Relaxed crystal structures

Sn2Sb2Se5 (P-3m1), relaxed in optB86b-vdW:
{"group": "P-3m1", "cell": {"a": 4.135, "c": 16.472}, "sites": [["Sn", "2d", "1/3", "2/3", 0.1099], ["Sb", "2c", 0, 0, 0.3309], ["Se", "1a", 0, 0, 0], ["Se", "2d", "1/3", "2/3", 0.4223], ["Se", "2d", "1/3", "2/3", 0.7829]]}

SiTe (Cmc21), relaxed in optB86b-vdW:
{"group": "Cmc2_1", "cell": {"a": 3.875, "b": 14.294, "c": 4.072}, "sites": [["Si", "4a", 0, 0.0426, 0], ["Te", "4a", 0, 0.3458, 0.3684]]}

AlGeSe3 (P-31m), relaxed in optB86b-vdW:
{"group": "P-31m", "cell": {"a": 6.397, "c": 6.672}, "sites": [["Al", "2c", "1/3", "2/3", 0], ["Ge", "2e", 0, 0, 0.1764], ["Se", "6k", 0.3667, 0, 0.2476]]}

InGeSe (R-3m), relaxed in optB86b-vdW:
{"group": "R-3m", "cell": {"a": 4.05, "c": 35.146}, "sites": [["In", "6c", 0, 0, 0.2536], ["Ge", "6c", 0, 0, 0.1784], ["Se", "6c", 0, 0, 0.3768]]}

SiTe (P-3m1), relaxed in optB86b-vdW:
{"group": "P-3m1", "cell": {"a": 3.869, "c": 8.594}, "sites": [["Si", "2d", "1/3", "2/3", 0.0879], ["Te", "2c", 0, 0, 0.2629]]}

SiTe (R-3m), relaxed in optB86b-vdW:
{"group": "R-3m", "cell": {"a": 3.884, "c": 23.609}, "sites": [["Si", "6c", 0, 0, 0.3652], ["Te", "6c", 0, 0, 0.0954]]}
